Relaxed surfaces of Th4NiN3 (Cmcm)

Miller indices refer to the conventional cell with roughly a = 3.7 Å, b = 43.1 Å, c = 3.7 Å. A slab's termination, or an adsorbate's site, needn't be the most stable one. Unless it was free, the lattice is the bulk crystal's, which may come from another functional.

A (010) slab (6 N, 2 Ni and 8 Th atoms), relaxed in r2SCAN with the first 8 atoms held:
16
Lattice="3.6659 0 0 0 3.6826 0 0 0 34.6487" pbc="T T F"
Th 1.833 0.921 13.968
N 0 2.762 14.04
N 1.833 0.921 16.512
Th 0 2.762 16.541
Th 1.833 0.921 19.126
N 0 2.762 19.113
N 1.833 0.921 21.693
Th 0 2.762 21.681
Th 0 0.921 8.05
Ni 1.833 2.762 8.575
Ni 1.833 0.921 10.355
Th 0 2.762 11.472
Th 1.833 0.921 24.21
N 0 2.762 24.384
N 1.833 0.921 26.757
Th 0 2.762 26.759

A (111) slab (24 N, 8 Ni and 32 Th atoms), relaxed in r2SCAN:
64
Lattice="5.1962 0 0 1.2931 21.566 0 0 0 24.599" pbc="T T F"
Ni 0.632 1.189 7.84
Th 3.217 1.964 7.764
N 3.257 4.444 8.188
Th 0.641 4.466 8.192
Th 3.246 6.969 8.323
N 0.642 7.001 8.386
Th 0.651 9.55 8.441
N 3.25 9.543 8.535
Th 3.252 12.114 8.579
N 5.85 12.114 8.67
Th 5.848 14.709 8.707
Ni 3.168 20.716 8.739
N 3.26 14.71 8.806
Th 3.249 17.25 8.846
Th 5.822 19.885 8.776
N 5.832 17.194 8.891
Ni 3.258 0.771 10.226
Th 0.658 1.633 10.458
N 0.636 4.266 10.499
N 3.253 6.83 10.629
Th 3.248 4.202 10.734
N 0.654 9.407 10.749
Th 0.654 6.803 10.887
N 3.254 12.015 10.88
Th 3.253 9.409 11.019
N 5.852 14.596 11.005
Th 5.854 11.983 11.147
N 3.253 17.157 11.152
Th 3.257 14.588 11.29
Th 5.856 17.197 11.416
Th 3.269 19.76 11.48
Ni 5.865 20.595 11.482
Ni 0.648 0.658 13.117
Th 3.244 1.493 13.119
Th 0.656 4.056 13.183
Th 3.256 6.665 13.309
N 3.26 4.096 13.447
Th 0.659 9.27 13.452
N 0.66 6.657 13.594
Th 3.26 11.844 13.58
N 3.259 9.238 13.719
Th 5.859 14.45 13.712
N 5.859 11.846 13.85
Th 3.265 17.051 13.865
N 3.26 14.423 13.97
N 5.877 16.987 14.1
Th 5.854 19.62 14.141
Ni 3.255 20.482 14.373
N 0.681 4.059 15.708
Th 0.691 1.368 15.823
Th 3.264 4.003 15.753
N 3.253 6.543 15.793
Ni 3.345 0.537 15.86
Th 0.665 6.545 15.892
N 0.663 9.14 15.929
Th 3.261 9.139 16.02
N 3.263 11.71 16.064
Th 5.862 11.704 16.158
N 5.871 14.252 16.213
Th 3.267 14.285 16.276
N 3.256 16.809 16.41
Th 5.872 16.787 16.407
Th 3.295 19.289 16.835
Ni 5.881 20.064 16.759

A (131) slab (30 N, 10 Ni and 40 Th atoms), relaxed in r2SCAN:
80
Lattice="5.1962 0 0 -1.3168 21.8768 0 0 0 27.9474" pbc="T T F"
Th 0.746 12.829 7.862
N 3.004 13.043 8.095
Ni 0.666 1.359 8.39
Th 3.233 2.251 8.411
N 0.629 15.043 8.355
Th 3.232 15.355 8.421
N 3.197 17.832 8.727
Th 0.628 17.757 8.917
N 3.236 4.598 9.041
Th 3.199 20.267 8.979
Ni 0.553 21.168 9.075
Th 0.644 4.628 9.161
N 0.648 7.079 9.587
Th 3.245 7.063 9.597
Th 0.655 9.522 10.003
N 3.242 9.496 10.085
N 0.658 12.21 10.125
Th 3.253 12.106 10.332
Ni 3.239 0.686 10.704
N 3.264 14.736 10.757
Th 0.643 14.814 10.894
Th 0.641 1.585 11.03
N 0.637 17.339 11.298
Th 3.24 17.339 11.343
N 0.641 4.16 11.506
Th 3.246 4.077 11.617
Th 0.642 19.872 11.689
Ni 3.222 20.694 11.802
N 3.251 6.645 11.983
Th 0.65 6.623 12.129
N 0.653 9.192 12.43
Th 3.253 9.191 12.555
N 3.261 11.753 12.839
Th 0.659 11.737 12.904
N 0.661 14.313 13.342
Th 3.257 14.309 13.352
Ni 0.647 0.21 13.474
Th 3.258 1.163 13.608
N 3.261 16.824 13.824
Th 0.66 16.866 13.841
Th 0.657 3.623 14.106
N 3.252 3.665 14.124
Th 3.255 19.325 14.339
Ni 0.67 20.278 14.473
N 0.656 6.175 14.606
Th 3.256 6.179 14.595
Th 0.658 8.751 15.043
N 3.252 8.735 15.109
Th 3.26 11.298 15.392
N 0.664 11.296 15.518
Th 0.666 13.865 15.818
N 3.262 13.843 15.965
Ni 1.975 21.671 16.145
Th 0.675 0.616 16.259
Th 3.267 16.411 16.331
N 0.676 16.328 16.441
N 0.68 3.149 16.649
Th 3.273 3.149 16.605
Th 0.676 18.904 16.917
Th 0.674 5.674 17.053
N 3.249 5.753 17.191
Ni 3.274 19.802 17.243
Th 3.26 8.382 17.615
N 0.659 8.279 17.822
Th 0.662 10.967 17.945
N 3.271 10.992 17.862
N 0.668 13.409 18.36
Th 3.268 13.425 18.351
Th 0.673 15.86 18.786
N 3.277 15.89 18.906
Ni -0.553 21.197 18.872
Th 3.314 0.221 18.968
Th 0.689 2.732 19.03
N 3.316 2.657 19.221
Th 3.281 5.133 19.526
Th 3.28 18.238 19.537
N 0.688 5.445 19.592
Ni 0.651 19.129 19.558
N 3.509 7.446 19.853
Th 0.571 7.659 20.086
